Relaxed point defects in ZrSn3O8 (Pmn21)

Each is one defect in a periodic cell, named by the atoms that it adds and removes. Nearby atoms may have rearranged, and its site needn't be the most stable one. Unless it was free, the lattice is the bulk crystal's, which may come from another functional.

One Zr vacancy (O96Sn36Zr11, charge -4), loosely relaxed in r2SCAN:
143
Lattice="0 0 9.5778 9.6436 0 0 0 19.1581 0" pbc="T T T"
Sn 0 6.002 0.003
Sn 0 10.766 0.004
Sn 3.215 10.766 0.004
Sn 6.43 10.766 0.004
Sn 0.001 15.512 0.011
Sn 3.217 15.499 0.021
Sn 6.427 15.499 0.021
O 4.822 5.148 0.938
O 1.624 5.167 0.939
O 8.02 5.167 0.939
O 1.607 9.828 0.917
O 4.822 9.832 0.918
O 8.037 9.828 0.917
O 1.603 14.515 0.915
O 4.822 14.498 0.903
O 8.041 14.515 0.915
O 4.822 0.317 0.956
O 1.806 0.215 1.058
O 7.839 0.209 1.052
O 0 2.83 1.45
O 3.229 2.789 1.451
O 6.416 2.788 1.452
O 0 7.483 1.472
O 3.217 7.493 1.468
O 6.427 7.493 1.468
O 0 12.167 1.502
O 3.213 12.167 1.501
O 6.431 12.167 1.501
O 0.001 16.922 1.459
O 3.237 16.896 1.478
O 6.405 16.895 1.479
Sn 1.579 3.615 2.347
Sn 8.066 3.616 2.348
Zr 1.604 17.983 2.35
Zr 4.822 18.007 2.325
Zr 8.041 17.982 2.35
Sn 4.823 3.649 2.39
Sn 1.608 8.386 2.396
Sn 4.822 8.391 2.397
Sn 8.036 8.386 2.396
Sn 1.607 13.135 2.41
Sn 4.822 13.133 2.41
Sn 8.037 13.136 2.41
O 0.001 4.635 3.345
O 3.201 4.602 3.312
O 6.445 4.603 3.312
O 0.001 9.339 3.308
O 3.216 9.342 3.308
O 6.429 9.342 3.308
O 0.001 14.018 3.342
O 3.216 14.02 3.339
O 6.428 14.019 3.339
O 0 18.813 3.4
O 3.238 18.781 3.437
O 6.406 18.782 3.434
O 4.822 2.149 3.788
O 1.619 2.164 3.82
O 8.026 2.164 3.82
O 1.609 16.364 3.847
O 4.822 16.384 3.842
O 8.035 16.362 3.846
O 1.616 6.999 3.895
O 4.823 6.978 3.876
O 8.029 6.999 3.894
O 1.607 11.681 3.878
O 4.822 11.681 3.878
O 8.038 11.681 3.878
Zr 0.001 1.237 4.779
Zr 3.215 1.227 4.783
Zr 6.431 1.227 4.783
Sn 0.001 6.022 4.797
Sn 3.216 6.003 4.792
Sn 6.429 6.003 4.792
Sn 0 10.762 4.796
Sn 3.214 10.763 4.795
Sn 6.43 10.763 4.795
Sn 0 15.521 4.792
Sn 3.217 15.531 4.784
Sn 6.427 15.531 4.784
O 4.822 5.135 5.719
O 1.609 5.153 5.739
O 8.036 5.152 5.739
O 1.608 9.828 5.707
O 4.822 9.829 5.705
O 8.036 9.828 5.707
O 1.61 14.526 5.709
O 4.822 14.531 5.706
O 8.034 14.525 5.709
O 1.608 0.333 5.756
O 4.822 0.34 5.776
O 8.036 0.333 5.756
O 3.238 2.824 6.142
O 6.406 2.824 6.142
O 0 2.806 6.171
O 3.214 16.948 6.232
O 6.429 16.948 6.233
O 9.643 16.949 6.219
O 0 7.496 6.253
O 3.218 7.49 6.254
O 6.427 7.49 6.254
O 0 12.17 6.29
O 3.216 12.169 6.289
O 6.428 12.169 6.289
Sn 4.823 3.631 7.199
Sn 1.607 3.655 7.174
Sn 8.037 3.654 7.174
Sn 1.608 8.391 7.185
Sn 4.822 8.394 7.181
Sn 8.036 8.391 7.184
Sn 1.608 13.142 7.19
Sn 4.822 13.142 7.188
Sn 8.036 13.142 7.19
Zr 4.821 17.92 7.172
Zr 1.567 17.986 7.245
Zr 8.076 17.987 7.246
O 3.236 4.694 8.045
O 6.41 4.694 8.044
O 0.001 4.66 8.062
O 0.001 9.352 8.088
O 3.215 9.351 8.09
O 6.43 9.351 8.09
O 0 14.032 8.127
O 3.216 14.028 8.129
O 6.428 14.028 8.129
O 0.001 18.726 8.127
O 3.238 18.803 8.137
O 6.405 18.803 8.136
O 1.797 2.248 8.5
O 7.847 2.247 8.5
O 4.822 2.191 8.599
O 1.618 16.37 8.649
O 4.823 16.374 8.646
O 8.027 16.371 8.65
O 1.602 7.009 8.681
O 4.822 7.03 8.698
O 8.043 7.009 8.681
O 1.607 11.691 8.666
O 4.822 11.689 8.664
O 8.037 11.691 8.666
Zr 3.086 1.254 9.547
Zr 6.558 1.255 9.547
Sn 3.218 6.028 9.57
Sn 6.427 6.028 9.569

One Zr vacancy (O96Sn36Zr11, charge -3, atomic moments summing to 0.8 μB), loosely relaxed in r2SCAN:
143
Lattice="0 0 9.5778 9.6436 0 0 0 19.1581 0" pbc="T T T"
Sn 0.001 10.767 0.004
Sn 3.215 10.767 0.004
Sn 6.43 10.767 0.003
Sn 0.001 15.505 0.011
Sn 3.217 15.494 0.018
Sn 6.428 15.494 0.018
O 1.607 5.136 0.927
O 4.822 5.138 0.934
O 8.037 5.136 0.927
O 1.607 9.827 0.915
O 4.822 9.827 0.915
O 8.038 9.827 0.915
O 1.604 14.526 0.921
O 4.823 14.513 0.911
O 8.04 14.526 0.921
O 4.821 0.319 0.961
O 1.796 0.245 1.071
O 7.845 0.248 1.075
O 9.643 2.769 1.435
O 3.228 2.784 1.454
O 6.415 2.783 1.453
O 0.001 7.477 1.475
O 3.213 7.479 1.473
O 6.431 7.479 1.474
O 0 12.172 1.499
O 3.214 12.172 1.498
O 6.43 12.172 1.498
O -0.001 16.936 1.453
O 3.23 16.915 1.466
O 6.415 16.917 1.465
Zr 4.821 17.989 2.334
Sn 1.607 3.634 2.365
Sn 8.036 3.634 2.365
Sn 4.822 3.656 2.391
Sn 1.608 8.394 2.395
Sn 4.822 8.392 2.393
Sn 8.037 8.394 2.395
Sn 1.608 13.133 2.409
Sn 4.822 13.131 2.41
Sn 8.037 13.133 2.409
Zr 1.603 17.965 2.361
Zr 8.044 17.962 2.366
O 0.001 4.609 3.32
O 3.209 4.605 3.319
O 6.436 4.605 3.319
O 0.001 9.334 3.311
O 3.217 9.335 3.309
O 6.428 9.335 3.309
O 0.001 14.026 3.338
O 3.217 14.028 3.335
O 6.429 14.028 3.335
O 0.001 18.819 3.393
O 3.237 18.79 3.427
O 6.408 18.791 3.424
O 1.602 2.165 3.804
O 4.823 2.162 3.797
O 8.043 2.164 3.803
O 1.609 16.375 3.85
O 4.823 16.392 3.84
O 8.035 16.375 3.85
O 1.613 6.984 3.881
O 4.822 6.974 3.874
O 8.033 6.984 3.881
O 1.608 11.681 3.877
O 4.823 11.681 3.878
O 8.037 11.681 3.877
Zr 0.001 1.226 4.803
Zr 3.216 1.224 4.78
Zr 6.429 1.225 4.78
Sn 0.001 6.026 4.783
Sn 3.218 6.016 4.796
Sn 6.427 6.017 4.795
Sn 0.001 10.764 4.795
Sn 3.215 10.762 4.795
Sn 6.43 10.762 4.795
Sn 0.001 15.512 4.794
Sn 3.217 15.524 4.785
Sn 6.427 15.523 4.786
O 1.604 5.14 5.72
O 4.823 5.122 5.714
O 8.04 5.141 5.72
O 1.607 9.826 5.703
O 4.822 9.826 5.704
O 8.037 9.826 5.703
O 1.611 14.532 5.711
O 4.822 14.537 5.708
O 8.034 14.532 5.71
O 1.613 0.335 5.752
O 4.822 0.341 5.767
O 8.03 0.335 5.752
O 3.227 2.806 6.165
O 6.417 2.806 6.168
O 9.643 2.8 6.186
O -0.001 16.955 6.211
O 3.217 16.956 6.226
O 6.426 16.956 6.226
O 0.001 7.484 6.256
O 3.217 7.484 6.26
O 6.428 7.484 6.26
O 0.001 12.174 6.288
O 3.216 12.172 6.287
O 6.429 12.172 6.287
Sn 4.821 3.637 7.201
Sn 1.606 3.671 7.172
Sn 8.038 3.672 7.172
Sn 1.608 8.396 7.182
Sn 4.823 8.398 7.185
Sn 8.037 8.396 7.182
Sn 1.609 13.138 7.189
Sn 4.822 13.137 7.187
Sn 8.036 13.138 7.189
Zr 4.821 17.911 7.17
Zr 1.566 17.975 7.245
Zr 8.078 17.974 7.245
O 3.232 4.687 8.05
O 0 4.654 8.072
O 6.413 4.686 8.05
O 0.001 9.344 8.092
O 3.214 9.345 8.092
O 6.432 9.345 8.092
O 0.001 14.038 8.122
O 3.217 14.034 8.125
O 6.428 14.034 8.124
O 0 18.738 8.116
O 3.235 18.816 8.133
O 6.409 18.813 8.135
O 1.784 2.263 8.522
O 7.853 2.261 8.521
O 4.822 2.195 8.604
O 1.607 7 8.677
O 4.823 7.018 8.694
O 8.038 7 8.677
O 1.608 11.692 8.666
O 4.823 11.689 8.665
O 8.038 11.692 8.666
O 1.617 16.38 8.653
O 4.822 16.387 8.651
O 8.028 16.378 8.652
Zr 3.102 1.243 9.549
Zr 6.533 1.239 9.552
Sn 0 6.029 9.571
Sn 3.217 6.03 9.572
Sn 6.428 6.03 9.572

One Sn vacancy (O96Sn35Zr12, charge -4), loosely relaxed in r2SCAN:
143
Lattice="0 0 9.5778 9.6436 0 0 0 19.1581 0" pbc="T T T"
Sn 0 6.026 0.003
Sn 3.213 6.024 0.004
Sn 6.431 6.024 0.004
Sn 0.001 10.793 0.011
Sn 3.217 10.764 0.011
Sn 6.429 10.764 0.011
Sn 3.17 15.464 0.037
Sn 6.478 15.464 0.037
O 1.633 0.347 0.939
O 8.01 0.347 0.94
O 4.822 0.363 0.946
O 1.605 5.105 0.925
O 4.822 5.109 0.927
O 8.038 5.105 0.925
O 1.605 9.799 0.911
O 4.823 9.78 0.899
O 8.04 9.799 0.911
O 4.824 14.558 0.96
O 1.742 14.597 1.069
O 7.908 14.595 1.066
O 3.214 2.767 1.446
O 6.429 2.767 1.446
O 3.274 17.034 1.415
O 6.372 17.033 1.416
O 0.001 17.15 1.365
O 0 2.747 1.456
O 0 7.45 1.492
O 3.214 7.451 1.49
O 6.43 7.451 1.49
O 3.24 12.128 1.519
O 6.407 12.128 1.519
O 0.002 12.156 1.515
Zr 1.569 17.818 2.291
Zr 8.078 17.819 2.291
Sn 1.607 3.644 2.398
Sn 4.822 3.645 2.398
Sn 8.038 3.644 2.398
Sn 1.608 8.401 2.401
Sn 4.823 8.397 2.405
Sn 8.036 8.401 2.4
Sn 4.824 13.133 2.406
Sn 1.612 13.172 2.381
Sn 8.035 13.172 2.38
Zr 4.823 17.965 2.414
O 0.001 4.621 3.305
O 3.215 4.618 3.311
O 6.429 4.618 3.311
O 0.001 9.305 3.324
O 3.219 9.305 3.331
O 6.427 9.306 3.33
O 0.001 18.852 3.345
O 3.193 18.88 3.332
O 6.453 18.881 3.331
O 0.002 13.969 3.42
O 3.249 13.962 3.437
O 6.399 13.963 3.435
O 1.607 2.212 3.831
O 4.822 2.204 3.827
O 8.037 2.212 3.831
O 1.62 11.65 3.822
O 8.027 11.65 3.822
O 1.604 16.382 3.815
O 4.823 16.391 3.809
O 8.042 16.382 3.816
O 1.607 6.968 3.88
O 4.822 6.965 3.881
O 8.038 6.968 3.879
O 4.824 11.645 3.864
Zr 0.001 1.164 4.765
Zr 3.207 1.178 4.785
Zr 6.436 1.179 4.784
Sn 0 6.026 4.792
Sn 3.213 6.028 4.791
Sn 6.431 6.028 4.791
Sn 0.001 10.794 4.76
Sn 3.21 10.79 4.793
Sn 6.437 10.79 4.793
Sn 0.002 15.483 4.799
Sn 3.22 15.505 4.785
Sn 6.426 15.504 4.785
O 4.822 0.332 5.729
O 1.607 0.358 5.747
O 8.036 0.357 5.746
O 1.607 5.112 5.713
O 4.822 5.118 5.714
O 8.037 5.112 5.713
O 1.609 9.809 5.688
O 4.823 9.828 5.715
O 8.037 9.809 5.687
O 1.628 14.606 5.74
O 8.019 14.606 5.74
O 4.823 14.62 5.774
O 3.247 17.067 6.104
O 6.399 17.066 6.105
O 0 2.763 6.237
O 3.217 2.763 6.246
O 6.427 2.764 6.246
O 0.001 12.167 6.229
O 0.001 17.014 6.158
O 0 7.459 6.274
O 3.214 7.46 6.271
O 6.43 7.46 6.271
O 3.2 12.201 6.271
O 6.447 12.201 6.271
Sn 1.604 3.647 7.175
Sn 8.04 3.647 7.176
Sn 4.822 3.661 7.175
Sn 1.605 8.411 7.184
Sn 4.823 8.401 7.185
Sn 8.039 8.411 7.184
Sn 4.824 13.132 7.19
Sn 1.578 13.179 7.234
Sn 8.069 13.179 7.234
Zr 1.61 17.844 7.228
Zr 8.036 17.844 7.227
Zr 4.823 17.854 7.217
O 0 4.622 8.093
O 3.21 4.62 8.096
O 6.434 4.62 8.096
O 0.001 9.317 8.116
O 3.216 9.304 8.114
O 6.429 9.304 8.114
O 0.002 13.984 8.106
O 3.235 13.987 8.147
O 6.413 13.988 8.146
O 0.001 18.884 8.116
O 3.251 18.948 8.068
O 6.394 18.947 8.068
O 1.887 16.517 8.536
O 7.762 16.518 8.538
O 1.591 2.216 8.625
O 4.822 2.248 8.633
O 8.052 2.216 8.625
O 1.622 11.63 8.644
O 4.824 11.635 8.636
O 8.025 11.63 8.644
O 4.824 16.382 8.636
O 1.607 6.972 8.668
O 4.822 6.964 8.665
O 8.037 6.972 8.668
Zr 3.215 1.226 9.539
Zr 6.428 1.225 9.539
Zr 0 1.181 9.574

One Sn vacancy (O96Sn35Zr12, charge -3, atomic moments summing to 0.8 μB), loosely relaxed in r2SCAN:
143
Lattice="0 0 9.5778 9.6436 0 0 0 19.1581 0" pbc="T T T"
Sn 0.001 6.025 0.005
Sn 3.214 6.024 0.006
Sn 6.431 6.024 0.006
Sn 0.001 10.767 0.013
Sn 3.216 10.759 0.008
Sn 6.428 10.759 0.009
Sn 3.192 15.491 0.01
Sn 6.472 15.484 0.021
O 1.632 0.341 0.937
O 4.822 0.343 0.937
O 8.012 0.342 0.937
O 1.606 5.106 0.927
O 4.822 5.11 0.929
O 8.038 5.106 0.927
O 1.607 9.807 0.917
O 4.821 9.792 0.905
O 8.038 9.806 0.917
O 4.823 14.554 0.941
O 1.726 14.576 1.038
O 7.932 14.555 1.017
O 3.216 2.763 1.449
O 6.429 2.763 1.448
O 3.263 16.999 1.429
O 6.385 17 1.432
O -0.001 17.126 1.391
O 0.001 2.746 1.457
O 0 7.458 1.489
O 3.213 7.457 1.488
O 6.431 7.457 1.488
O 3.229 12.137 1.515
O 6.411 12.133 1.517
O 0.001 12.16 1.503
Zr 1.564 17.836 2.296
Zr 8.081 17.839 2.299
Sn 1.607 3.647 2.398
Sn 4.823 3.649 2.399
Sn 8.038 3.647 2.398
Sn 1.607 8.397 2.404
Sn 4.822 8.394 2.403
Sn 8.037 8.398 2.404
Sn 1.604 13.136 2.395
Sn 4.823 13.132 2.397
Sn 8.035 13.145 2.391
Zr 4.824 17.963 2.413
O 0.001 4.619 3.306
O 3.215 4.617 3.311
O 6.431 4.617 3.311
O 0.001 9.315 3.325
O 3.217 9.312 3.327
O 6.427 9.314 3.327
O 3.201 18.872 3.332
O 6.444 18.874 3.333
O 0.001 13.979 3.398
O 3.228 13.995 3.39
O 6.411 13.986 3.402
O 0.002 18.854 3.351
O 1.607 2.209 3.829
O 4.823 2.204 3.826
O 8.039 2.209 3.829
O 1.613 11.656 3.849
O 8.033 11.659 3.845
O 1.605 16.377 3.815
O 4.823 16.388 3.814
O 8.039 16.374 3.815
O 1.607 6.971 3.883
O 4.823 6.968 3.882
O 8.038 6.971 3.883
O 4.82 11.665 3.871
Zr 0.001 1.172 4.776
Zr 3.206 1.189 4.779
Zr 6.439 1.19 4.781
Sn 0.001 6.024 4.793
Sn 3.214 6.028 4.791
Sn 6.431 6.028 4.791
Sn 3.213 10.774 4.796
Sn 6.432 10.779 4.793
Sn 9.642 10.782 4.784
Sn 0.001 15.494 4.787
Sn 3.218 15.511 4.786
Sn 6.426 15.507 4.787
O 1.612 0.349 5.744
O 4.822 0.332 5.728
O 8.034 0.35 5.742
O 1.608 5.114 5.715
O 4.822 5.119 5.714
O 8.036 5.114 5.714
O 1.606 9.819 5.703
O 4.824 9.829 5.717
O 8.036 9.819 5.702
O 1.616 14.589 5.739
O 8.031 14.59 5.743
O 4.82 14.593 5.751
O 3.244 17.052 6.117
O 6.402 17.051 6.116
O 0 2.763 6.239
O 3.217 2.761 6.246
O 6.428 2.761 6.247
O 0.002 17.007 6.161
O 0 7.463 6.272
O 3.215 7.465 6.269
O 6.429 7.465 6.27
O 0 12.186 6.258
O 3.205 12.194 6.271
O 6.442 12.196 6.271
Sn 1.605 3.65 7.177
Sn 4.822 3.663 7.175
Sn 8.04 3.651 7.177
Sn 1.606 8.4 7.186
Sn 4.823 8.397 7.188
Sn 8.038 8.401 7.186
Sn 4.824 13.127 7.189
Sn 1.599 13.161 7.223
Sn 8.048 13.163 7.229
Zr 1.605 17.853 7.228
Zr 4.824 17.885 7.199
Zr 8.04 17.852 7.229
O 0.001 4.621 8.095
O 3.211 4.618 8.098
O 6.433 4.618 8.098
O 0.001 9.318 8.111
O 3.214 9.313 8.109
O 6.431 9.313 8.111
O 0.006 14.045 8.108
O 3.232 13.994 8.144
O 6.414 13.997 8.142
O 0.002 18.881 8.116
O 3.244 18.935 8.073
O 6.402 18.939 8.071
O 1.859 16.499 8.54
O 7.786 16.506 8.54
O 1.594 2.213 8.623
O 4.822 2.241 8.63
O 8.052 2.213 8.624
O 4.822 11.647 8.645
O 4.83 16.394 8.627
O 1.608 6.972 8.672
O 4.822 6.967 8.67
O 8.037 6.972 8.672
O 1.61 11.654 8.658
O 8.036 11.653 8.657
Zr 3.215 1.231 9.542
Zr 6.43 1.231 9.541
Zr 0.001 1.189 9.572

One interstitial O atom (O97Sn36Zr12, charge -2), loosely relaxed in r2SCAN:
145
Lattice="0 0 9.5778 9.6436 0 0 0 19.1581 0" pbc="T T T"
Zr 0.001 1.252 0.002
Zr 3.23 1.25 0.002
Sn 3.227 6.037 0.004
Sn 6.435 6.015 0.03
Sn 9.641 6.037 0.005
Sn 0.004 10.784 0.008
Sn 3.222 10.784 0.007
Sn 6.435 10.785 0.009
O 1.613 0.286 0.88
O 4.836 0.334 0.929
O 8.038 0.334 0.929
O 1.612 5.134 0.929
O 4.819 5.102 0.937
O 8.051 5.102 0.937
O 4.826 9.846 0.924
O 8.044 9.846 0.925
O 1.613 9.851 0.93
O 4.855 14.603 0.914
O 8.018 14.601 0.913
O 1.615 14.588 0.96
O 6.436 2.696 1.387
O 3.271 16.981 1.41
O 9.6 16.98 1.413
O 0.019 2.747 1.475
O 3.207 2.745 1.476
O 0.003 7.488 1.475
O 3.223 7.487 1.475
O 6.435 7.485 1.478
O 0.009 12.224 1.481
O 3.218 12.224 1.479
O 6.435 12.203 1.496
O 6.438 16.949 1.56
Zr 1.614 17.876 2.307
Sn 4.866 3.582 2.388
Sn 8.005 3.583 2.39
Sn 1.613 3.708 2.4
Sn 1.613 8.41 2.393
Sn 4.831 8.413 2.401
Sn 8.04 8.413 2.401
Sn 1.614 13.158 2.422
Sn 4.833 13.185 2.381
Sn 8.038 13.186 2.382
Zr 4.837 17.989 2.431
Zr 8.036 17.992 2.438
O 0.074 18.906 3.237
O 3.158 18.903 3.238
O 3.251 4.596 3.321
O 6.435 4.609 3.294
O 9.621 4.597 3.319
O 0.009 9.336 3.321
O 3.219 9.336 3.32
O 6.436 9.35 3.315
O 0.005 14.076 3.337
O 3.224 14.074 3.337
O 6.436 14.068 3.341
O 6.434 18.877 3.38
O 1.612 2.232 3.789
O 4.883 2.167 3.874
O 7.991 2.167 3.877
O 1.614 6.964 3.857
O 4.832 6.984 3.875
O 8.039 6.985 3.875
O 1.612 11.699 3.873
O 4.824 11.709 3.855
O 8.045 11.71 3.854
O 1.615 16.434 3.852
O 4.812 16.442 3.869
O 8.059 16.444 3.872
Zr 0.012 1.259 4.717
Zr 3.22 1.262 4.711
Sn 0.003 6.035 4.781
Sn 3.224 6.034 4.782
Sn 6.435 6.021 4.782
Sn 3.227 10.783 4.79
Sn 6.434 10.805 4.788
Sn 9.641 10.783 4.791
Sn 0.006 15.536 4.823
Sn 3.223 15.535 4.822
Sn 6.435 15.529 4.794
Zr 6.438 1.107 5.062
O 4.651 0.133 5.542
O 8.219 0.121 5.528
O 1.616 0.343 5.722
O 1.612 5.117 5.706
O 4.82 5.156 5.735
O 8.051 5.154 5.732
O 4.833 9.845 5.702
O 8.035 9.845 5.703
O 1.612 9.854 5.714
O 1.614 14.564 5.718
O 4.828 14.568 5.714
O 8.043 14.568 5.715
O 3.229 2.762 6.234
O 9.64 2.758 6.239
O 6.435 2.901 6.16
O 6.433 16.988 6.205
O 0.01 7.49 6.256
O 3.215 7.49 6.256
O 6.435 7.484 6.256
O 3.237 12.201 6.267
O 6.435 12.212 6.285
O 9.634 12.202 6.267
O 0.013 16.986 6.256
O 3.217 16.987 6.254
Zr 1.616 17.946 7.147
O 6.444 0.464 7.159
Sn 1.614 3.656 7.17
Sn 4.826 3.687 7.187
Sn 8.043 3.688 7.187
Sn 1.613 8.413 7.188
Sn 4.832 8.403 7.182
Sn 8.039 8.404 7.183
Sn 1.614 13.112 7.17
Sn 4.835 13.171 7.211
Sn 8.036 13.172 7.212
Zr 4.906 18.009 7.239
Zr 7.97 18.008 7.238
O 0.015 4.618 8.103
O 3.213 4.617 8.104
O 6.435 4.621 8.116
O 0 9.332 8.112
O 3.227 9.332 8.111
O 6.435 9.337 8.109
O 0.038 13.999 8.138
O 3.19 13.998 8.138
O 6.436 14.08 8.131
O 3.244 18.895 8.124
O 9.628 18.899 8.12
O 4.73 16.298 8.517
O 8.142 16.298 8.518
O 1.615 2.219 8.62
O 4.817 2.202 8.6
O 8.056 2.208 8.604
O 1.613 11.661 8.642
O 1.613 6.981 8.67
O 4.835 6.972 8.669
O 8.035 6.973 8.669
O 4.83 11.695 8.662
O 8.041 11.695 8.662
O 1.614 16.443 8.668
O 6.435 18.074 8.766
Zr 6.439 1.022 9.32
Sn 6.436 15.693 9.517
Sn 0.012 15.487 9.574
Sn 3.217 15.486 9.573

One interstitial O atom (O97Sn36Zr12, charge -1, atomic moments summing to 0.9 μB), loosely relaxed in r2SCAN:
145
Lattice="0 0 9.5778 9.6436 0 0 0 19.1581 0" pbc="T T T"
Zr 0.007 1.263 0.008
Zr 3.221 1.264 0.009
Sn 0.001 6.039 0
Sn 3.226 6.038 0
Sn 6.436 6.021 0.019
Sn 0.006 10.778 0.007
Sn 3.221 10.778 0.006
Sn 6.435 10.781 0.006
O 1.614 0.294 0.894
O 4.831 0.358 0.945
O 8.042 0.359 0.945
O 1.613 5.125 0.923
O 4.821 5.099 0.928
O 8.05 5.098 0.928
O 1.613 9.848 0.927
O 4.827 9.847 0.924
O 8.043 9.847 0.925
O 1.614 14.589 0.946
O 4.834 14.575 0.929
O 8.038 14.575 0.929
O 6.437 2.722 1.404
O 3.258 16.981 1.404
O 6.436 16.983 1.442
O 9.614 16.981 1.404
O 0.019 2.748 1.481
O 3.21 2.747 1.482
O 0.004 7.481 1.473
O 3.223 7.481 1.473
O 6.436 7.478 1.477
O 0.009 12.218 1.483
O 3.218 12.218 1.482
O 6.435 12.208 1.49
Zr 1.614 17.89 2.327
Sn 4.853 3.619 2.397
Sn 8.021 3.619 2.397
Sn 1.614 3.711 2.399
Sn 1.613 8.405 2.39
Sn 4.83 8.408 2.394
Sn 8.042 8.408 2.395
Sn 1.614 13.151 2.413
Sn 4.83 13.155 2.403
Sn 8.041 13.155 2.403
Zr 4.831 17.974 2.401
Zr 8.041 17.974 2.402
O 0.052 18.893 3.247
O 3.177 18.894 3.246
O 3.244 4.595 3.329
O 6.437 4.609 3.299
O 9.629 4.596 3.328
O 0.009 9.33 3.317
O 3.22 9.33 3.316
O 6.436 9.338 3.314
O 0.006 14.074 3.335
O 3.221 14.073 3.335
O 6.435 14.074 3.334
O 6.436 18.859 3.352
O 1.613 2.223 3.788
O 4.89 2.165 3.852
O 7.984 2.164 3.851
O 1.614 6.961 3.857
O 4.83 6.978 3.871
O 8.042 6.979 3.871
O 1.613 11.696 3.871
O 4.827 11.698 3.866
O 8.044 11.698 3.866
O 1.614 16.445 3.863
O 4.821 16.446 3.859
O 8.05 16.446 3.859
Zr 0.01 1.266 4.715
Zr 3.22 1.268 4.713
Sn 0.004 6.04 4.785
Sn 3.223 6.039 4.786
Sn 6.435 6.035 4.78
Sn 0.004 10.77 4.788
Sn 3.223 10.77 4.788
Sn 6.435 10.778 4.79
Sn 0.002 15.528 4.813
Sn 3.225 15.528 4.812
Sn 6.435 15.531 4.798
Zr 6.436 1.118 4.975
O 4.685 0.162 5.558
O 8.186 0.16 5.556
O 1.615 0.329 5.706
O 1.613 5.11 5.7
O 4.828 5.134 5.715
O 8.043 5.134 5.715
O 1.613 9.846 5.713
O 4.829 9.841 5.708
O 8.041 9.841 5.708
O 1.613 14.582 5.725
O 4.832 14.579 5.72
O 8.039 14.579 5.72
O 3.229 2.749 6.234
O 9.64 2.748 6.236
O 6.436 2.812 6.209
O 6.435 17.008 6.218
O 0.009 7.482 6.262
O 3.218 7.482 6.262
O 6.435 7.481 6.259
O 0 12.205 6.258
O 3.227 12.205 6.258
O 6.435 12.207 6.267
O 3.23 16.988 6.253
O 9.641 16.988 6.253
Zr 1.615 17.951 7.144
Sn 1.613 3.662 7.168
Sn 4.824 3.691 7.18
Sn 8.046 3.692 7.18
Sn 1.613 8.409 7.189
Sn 4.831 8.403 7.186
Sn 8.04 8.403 7.186
Sn 1.613 13.121 7.173
Sn 4.83 13.145 7.19
Sn 8.041 13.144 7.19
Zr 4.864 17.99 7.225
Zr 8.009 17.988 7.224
O 6.437 0.426 7.298
O 0.016 4.619 8.094
O 3.212 4.618 8.095
O 6.435 4.614 8.106
O 0.003 9.331 8.111
O 3.225 9.331 8.111
O 6.436 9.335 8.109
O 0.023 14.022 8.12
O 3.205 14.022 8.12
O 6.436 14.041 8.122
O 3.236 18.893 8.124
O 9.636 18.893 8.123
O 1.615 2.217 8.616
O 4.802 2.234 8.623
O 8.07 2.237 8.624
O 1.613 11.678 8.648
O 4.789 16.33 8.571
O 8.083 16.33 8.571
O 1.615 16.443 8.65
O 1.614 6.977 8.667
O 4.834 6.967 8.665
O 8.037 6.967 8.665
O 4.827 11.693 8.658
O 8.043 11.693 8.658
O 6.436 18.243 8.731
Zr 6.436 1.182 9.438
Sn 0.01 15.49 9.565
Sn 3.219 15.49 9.565
Sn 6.436 15.531 9.56
